Relaxed structures: Fm-3m SrSe(100) on Cmce Ba2PdF6(100)

2 cells of SrSe(100) on 1 of Ba2PdF6(100), with [010] along [001]; the film is strained by −1.8% and −1.8% in the plane and +0.7% along its normal. The learned potential PET-MAD placed the film on the substrate, for up to three pairs of terminations. DFT then relaxed up to 6 Å on each side of the interface, with the rest of the substrate held and the rest of the film rigid, and the same atoms of each slab alone.

The interface (12 Ba, 36 F, 6 Pd, 12 Se and 12 Sr atoms), relaxed in r2SCAN+rVV10:
78
Lattice="6.1398 0 0 0 6.141 0 0 0 56" pbc="T T F"
F 1.495 1.486 6.573
F 4.655 4.646 6.578
Ba 0.005 3.067 7.796
Ba 3.072 6.137 7.796
F 5.14 1 9.142
F 1.003 5.144 9.137
F 2.086 2.078 9.2
F 4.071 4.059 9.206
Pd 0.001 0 10.551
Pd 3.074 3.067 10.581
F 5.154 0.982 11.966
F 2.084 2.089 11.966
F 4.056 4.052 11.966
F 0.986 5.159 11.966
Ba 3.07 0 13.295
Ba 0 3.071 13.295
F 1.535 1.502 14.825
F 4.605 1.568 14.825
F 1.535 4.573 14.825
F 4.605 4.639 14.825
Ba 0 0 16.354
Ba 3.07 3.071 16.354
F 4.056 0.982 17.684
F 0.986 2.089 17.684
F 5.154 4.052 17.684
F 2.084 5.159 17.684
Pd 3.07 0 19.087
Pd 0 3.071 19.087
F 4.056 0.982 20.491
F 0.986 2.089 20.491
F 5.154 4.052 20.491
F 2.084 5.159 20.491
Ba 0 0 21.82
Ba 3.07 3.071 21.82
F 1.535 1.502 23.35
F 4.605 1.568 23.35
F 1.535 4.573 23.35
F 4.605 4.639 23.35
Ba 3.07 0 24.879
Ba 0 3.071 24.879
F 2.297 2.3 25.966
F 5.169 0.993 26.236
F 0.984 5.185 26.234
F 4.23 4.228 26.372
Pd 0.039 0.05 27.642
Pd 3.109 3.12 27.566
F 1.961 1.982 28.694
F 5.209 1.107 29.024
F 1.095 5.223 29.024
F 3.941 3.96 29.157
Ba 3.143 0.115 30.31
Ba 0.095 3.162 30.31
F 5.363 5.384 31.323
F 2.317 2.337 31.37
Se 5.548 2.494 33.594
Se 2.471 5.571 33.594
Sr 2.488 2.51 33.71
Sr 5.551 5.574 33.678
Se 2.474 2.498 36.827
Sr 5.545 2.497 36.788
Sr 2.473 5.569 36.788
Se 5.542 5.566 36.813
Sr 2.472 2.496 39.938
Se 5.542 2.496 39.938
Se 2.472 5.567 39.938
Sr 5.542 5.567 39.938
Se 2.472 2.496 43.087
Sr 5.542 2.496 43.087
Sr 2.472 5.567 43.087
Se 5.542 5.567 43.087
Sr 2.477 2.501 46.236
Se 5.545 2.501 46.211
Se 2.475 5.571 46.211
Sr 5.546 5.571 46.236
Sr 5.544 2.501 49.29
Sr 2.474 5.572 49.29
Se 2.475 2.502 49.375
Se 5.545 5.573 49.375

The strained slab of Fm-3m SrSe(100) alone (12 Se and 12 Sr atoms), relaxed in r2SCAN+rVV10:
24
Lattice="6.1398 0 0 0 6.141 0 0 0 28.8" pbc="T T F"
Se 5.532 2.496 6.539
Se 2.463 5.566 6.54
Sr 2.463 2.495 6.623
Sr 5.533 5.565 6.624
Se 2.462 2.494 9.701
Sr 5.532 2.493 9.674
Sr 2.463 5.563 9.675
Se 5.531 5.564 9.702
Sr 2.461 2.49 12.824
Se 5.531 2.49 12.824
Se 2.461 5.561 12.824
Sr 5.531 5.561 12.824
Se 2.461 2.49 15.973
Sr 5.531 2.49 15.973
Sr 2.461 5.561 15.973
Se 5.531 5.561 15.973
Sr 2.466 2.494 19.122
Se 5.534 2.494 19.097
Se 2.464 5.565 19.097
Sr 5.536 5.565 19.122
Sr 5.533 2.495 22.176
Sr 2.463 5.565 22.176
Se 2.464 2.496 22.261
Se 5.534 5.566 22.261
